Relaxed structures: C2/m Ga4GeO8(001) on P42/mnm TiO2(100)

3 cells of Ga4GeO8(001) on 4 of TiO2(100), with [1-30] along [01-2]; the film is strained by +1.7% and −2.9% in the plane and +0.6% along its normal. The learned potential PET-MAD placed the film on the substrate, for up to three pairs of terminations. DFT then relaxed up to 6 Å on each side of the interface, with the rest of the substrate held and the rest of the film rigid, and the same atoms of each slab alone.

The interface (36 Ga, 9 Ge, 136 O and 32 Ti atoms), relaxed in r2SCAN+rVV10:
213
Lattice="5.9148 4.5875 0 -5.9148 4.5875 0 0 0 56" pbc="T T F"
O -0.002 1.715 7.324
O -2.959 6.302 7.324
O -0.002 6.302 7.324
O 2.956 6.302 7.324
Ti -1.482 2.211 8.299
Ti 1.475 2.211 8.299
Ti -1.482 6.798 8.299
Ti 1.475 6.798 8.299
O -2.955 3.413 9.081
O 0.003 3.413 9.081
O 2.96 3.413 9.081
O 0.003 8 9.081
O -4.435 5.592 9.667
O -1.478 5.592 9.667
O 1.48 5.592 9.667
O 4.437 5.592 9.667
Ti -2.967 4.555 10.541
Ti -0.01 4.555 10.541
Ti 2.948 4.555 10.541
Ti -0.01 9.142 10.541
O -4.437 3.74 11.436
O -1.479 3.74 11.436
O 1.478 3.74 11.436
O 4.436 3.74 11.436
O 0.001 1.45 11.95
O -2.957 6.037 11.95
O 0 6.037 11.95
O 2.958 6.037 11.95
Ti -1.479 2.294 12.854
Ti 1.479 2.294 12.854
Ti -1.479 6.881 12.854
Ti 1.479 6.881 12.854
O -2.957 3.192 13.752
O 0 3.192 13.752
O 2.957 3.192 13.752
O 0 7.779 13.752
O -4.436 5.485 14.25
O -1.479 5.485 14.25
O 1.479 5.485 14.25
O 4.436 5.485 14.25
Ti 0 0 15.148
Ti -2.957 4.588 15.148
Ti 0 4.588 15.148
Ti 2.957 4.588 15.148
O -4.436 3.689 16.046
O -1.479 3.69 16.046
O 1.479 3.689 16.046
O 4.436 3.689 16.046
O 0 1.396 16.544
O -2.957 5.983 16.544
O 0 5.983 16.544
O 2.957 5.983 16.544
Ti -1.479 2.294 17.442
Ti 1.479 2.294 17.442
Ti -1.479 6.881 17.442
Ti 1.479 6.881 17.442
O -2.957 3.192 18.34
O 0 3.192 18.34
O 2.957 3.192 18.34
O 0 7.779 18.34
O -4.436 5.485 18.837
O -1.479 5.485 18.837
O 1.479 5.485 18.837
O 4.436 5.485 18.837
Ti 0 0 19.735
Ti -2.957 4.588 19.735
Ti 0 4.588 19.735
Ti 2.957 4.588 19.735
O -4.436 3.674 20.609
O -1.484 3.67 20.595
O 1.467 3.704 20.632
O 4.454 3.694 20.609
O 0.058 1.419 21.11
O -2.982 5.932 21.21
O 2.931 5.921 21.205
O -0.019 5.968 21.164
Ti -1.394 2.245 22.017
Ti 1.532 2.28 22.014
Ti 1.42 6.908 21.955
Ti -1.385 6.956 22.171
O 3.008 3.31 22.84
O -2.952 3.197 22.86
O -0.107 3.251 22.947
O 0.024 7.829 22.895
O 4.585 5.491 23.386
O 1.456 1.14 23.542
O -1.474 5.653 23.631
O 1.349 5.707 23.573
Ti -3.001 4.553 24.032
Ti 2.828 4.755 24.045
Ti 0.03 4.502 24.493
Ti -0.036 0.404 24.789
O 1.6 3.717 24.941
O -4.306 4.054 25.197
O -1.758 3.819 25.413
O 3.74 5.181 25.633
O 0.096 1.78 26.081
O -0.376 8.185 26.123
O 0.014 5.386 26.203
Ga -1.74 2.159 26.777
Ga -4.659 3.678 27.127
Ga -1.671 5.112 27.078
Ga 4.07 3.787 27.212
O 2.326 6.795 27.249
O -3.539 5.195 27.341
Ga 1.332 2.094 27.473
O 2.236 3.667 27.455
Ga 1.364 5.271 27.466
O -1.19 3.579 27.977
O 4.46 5.333 28.113
O -1.49 6.716 28.058
O 0.488 8.274 28.941
O 0.533 5.252 29.112
O 0.59 2.109 29.156
Ge -0.514 0.627 29.666
Ge -0.534 3.658 29.698
Ge -0.537 6.754 29.651
O -1.63 2.184 30.228
O 4.267 3.686 30.194
O -1.652 5.172 30.191
O 0.191 0.604 31.346
O 0.227 3.679 31.349
O 0.18 6.743 31.335
Ga -2.494 2.165 31.819
Ga 3.421 3.694 31.819
Ga -2.494 5.223 31.819
O 2.447 2.166 32.005
O -3.467 3.695 32.005
O 2.447 5.224 32.005
Ga 0.586 2.141 32.465
Ga 0.586 5.199 32.465
Ga 0.586 8.257 32.465
O -1.279 2.138 33.247
O 4.636 3.667 33.247
O -1.279 5.196 33.247
O 0.83 3.67 33.823
O -5.085 5.199 33.823
O 0.83 6.728 33.823
Ga -1.034 3.666 34.603
Ga 4.88 5.196 34.603
Ga -1.034 6.725 34.603
O -2.893 3.649 35.064
O 3.022 5.178 35.064
O -2.893 6.707 35.064
Ga 2.049 3.651 35.248
Ga -3.866 5.18 35.248
Ga 2.049 6.709 35.248
O -0.597 2.14 35.71
O -0.597 5.198 35.71
O -0.597 8.257 35.71
O 1.236 3.669 36.894
O -4.679 5.198 36.894
O 1.236 6.728 36.894
Ge 0.107 2.147 37.399
Ge 0.107 5.205 37.399
Ge 0.107 8.264 37.399
O -1.022 3.678 37.904
O 4.892 5.207 37.904
O -1.023 6.736 37.904
O 0.807 2.139 39.089
O 0.807 5.197 39.089
O 0.807 8.255 39.089
Ga -1.834 3.694 39.552
Ga 4.081 5.223 39.552
Ga -1.834 6.753 39.552
O 3.107 3.695 39.737
O -2.808 5.224 39.737
O 3.107 6.754 39.737
Ga 1.246 3.67 40.198
Ga -4.669 5.199 40.198
Ga 1.246 6.728 40.198
O -0.619 0.609 40.98
O -0.619 3.667 40.98
O -0.619 6.725 40.98
O 1.489 2.141 41.556
O -4.426 3.67 41.556
O 1.489 5.199 41.556
Ga -0.375 2.137 42.336
Ga -0.375 5.196 42.336
Ga -0.375 8.254 42.336
O -2.233 2.119 42.797
O 3.682 3.649 42.797
O -2.233 5.178 42.797
Ga 2.708 2.122 42.981
Ga -3.206 3.651 42.981
Ga 2.708 5.18 42.981
O 0.063 0.611 43.443
O 0.063 3.669 43.443
O 0.063 6.727 43.443
O 1.843 2.137 44.561
O -4.072 3.666 44.561
O 1.843 5.196 44.561
Ge 0.792 3.669 45.134
Ge -5.123 5.198 45.134
Ge 0.792 6.727 45.134
O -0.227 2.141 45.868
O -0.227 5.2 45.868
O -0.227 8.258 45.868
O 1.983 3.667 46.581
O -3.932 5.196 46.581
O 1.983 6.725 46.581
Ga 2.125 2.138 47.617
Ga -3.789 3.667 47.617
Ga 2.126 5.196 47.617
Ga -0.828 2.14 47.718
Ga -0.828 5.198 47.718
Ga -0.828 8.257 47.718
O -1.917 3.668 47.944
O 3.998 5.197 47.944
O -1.917 6.726 47.944
O 0.683 2.118 48.675
O 0.683 5.176 48.675
O 0.683 8.235 48.675

The strained slab of C2/m Ga4GeO8(001) alone (36 Ga, 9 Ge and 72 O atoms), relaxed in r2SCAN+rVV10:
117
Lattice="5.9148 4.5875 0 -5.9148 4.5875 0 0 0 35.84" pbc="T T F"
O -0.474 2.159 6.645
O -0.474 5.217 6.645
O -0.474 8.276 6.645
O 2.136 3.686 7.37
O -3.779 5.215 7.37
O 2.136 6.744 7.37
Ga 1.047 2.156 7.585
Ga 1.046 5.215 7.586
Ga 1.046 8.273 7.586
Ga -1.913 2.157 7.71
Ga 4.001 3.686 7.71
Ga -1.914 5.216 7.71
O -1.768 3.687 8.754
O 4.147 5.215 8.754
O -1.768 6.745 8.754
O 0.451 2.156 9.433
O 0.452 5.214 9.433
O 0.452 8.272 9.433
Ge -0.546 0.627 10.182
Ge -0.546 3.685 10.181
Ge -0.546 6.744 10.182
O -1.585 2.158 10.789
O 4.329 3.687 10.789
O -1.585 5.216 10.789
O 0.263 0.622 11.829
O 0.263 3.68 11.829
O 0.264 6.738 11.829
Ga -2.492 2.17 12.346
Ga 3.423 3.699 12.346
Ga -2.492 5.228 12.346
O 2.449 2.171 12.531
O -3.466 3.7 12.531
O 2.449 5.229 12.531
Ga 0.588 2.145 12.992
Ga 0.588 5.204 12.992
Ga 0.588 8.262 12.992
O -1.277 2.142 13.773
O 4.638 3.671 13.773
O -1.277 5.201 13.773
O 0.831 3.675 14.349
O -5.083 5.204 14.349
O 0.831 6.733 14.349
Ga -1.033 3.671 15.129
Ga 4.882 5.2 15.129
Ga -1.033 6.729 15.129
O -2.891 3.653 15.59
O 3.024 5.182 15.59
O -2.891 6.712 15.59
Ga 2.05 3.655 15.775
Ga -3.864 5.184 15.775
Ga 2.05 6.714 15.775
O -0.595 2.145 16.236
O -0.595 5.203 16.236
O -0.595 8.261 16.236
O 1.237 3.674 17.421
O -4.677 5.203 17.421
O 1.238 6.732 17.421
Ge 0.109 2.151 17.925
Ge 0.109 5.21 17.925
Ge 0.109 8.268 17.925
O -1.021 3.682 18.431
O 4.894 5.212 18.431
O -1.021 6.741 18.431
O 0.808 2.143 19.615
O 0.808 5.201 19.615
O 0.808 8.26 19.615
Ga -1.832 3.699 20.078
Ga 4.082 5.228 20.078
Ga -1.832 6.757 20.078
O 3.109 3.7 20.263
O -2.806 5.229 20.263
O 3.109 6.758 20.263
Ga 1.248 3.675 20.724
Ga -4.667 5.204 20.724
Ga 1.248 6.733 20.724
O -0.618 0.613 21.506
O -0.618 3.671 21.506
O -0.618 6.73 21.506
O 1.491 2.145 22.082
O -4.424 3.675 22.082
O 1.491 5.204 22.082
Ga -0.373 2.142 22.862
Ga -0.373 5.2 22.862
Ga -0.373 8.258 22.862
O -2.232 2.124 23.323
O 3.683 3.653 23.323
O -2.232 5.182 23.323
Ga 2.71 2.126 23.507
Ga -3.205 3.655 23.507
Ga 2.71 5.184 23.507
O 0.064 0.615 23.969
O 0.064 3.674 23.969
O 0.064 6.732 23.969
O 1.845 2.142 25.087
O -4.07 3.671 25.087
O 1.845 5.2 25.087
Ge 0.794 0.615 25.66
Ge 0.794 3.674 25.66
Ge 0.794 6.732 25.66
O -0.225 2.146 26.394
O -0.225 5.204 26.394
O -0.225 8.262 26.394
O 1.985 3.671 27.107
O -3.93 5.2 27.107
O 1.985 6.73 27.107
Ga 2.127 2.142 28.144
Ga -3.788 3.672 28.144
Ga 2.127 5.201 28.144
Ga -0.827 2.144 28.245
Ga -0.827 5.203 28.245
Ga -0.827 8.261 28.245
O -1.915 3.672 28.47
O 3.999 5.202 28.47
O -1.915 6.731 28.47
O 0.685 2.123 29.202
O 0.685 5.181 29.202
O 0.685 8.239 29.202
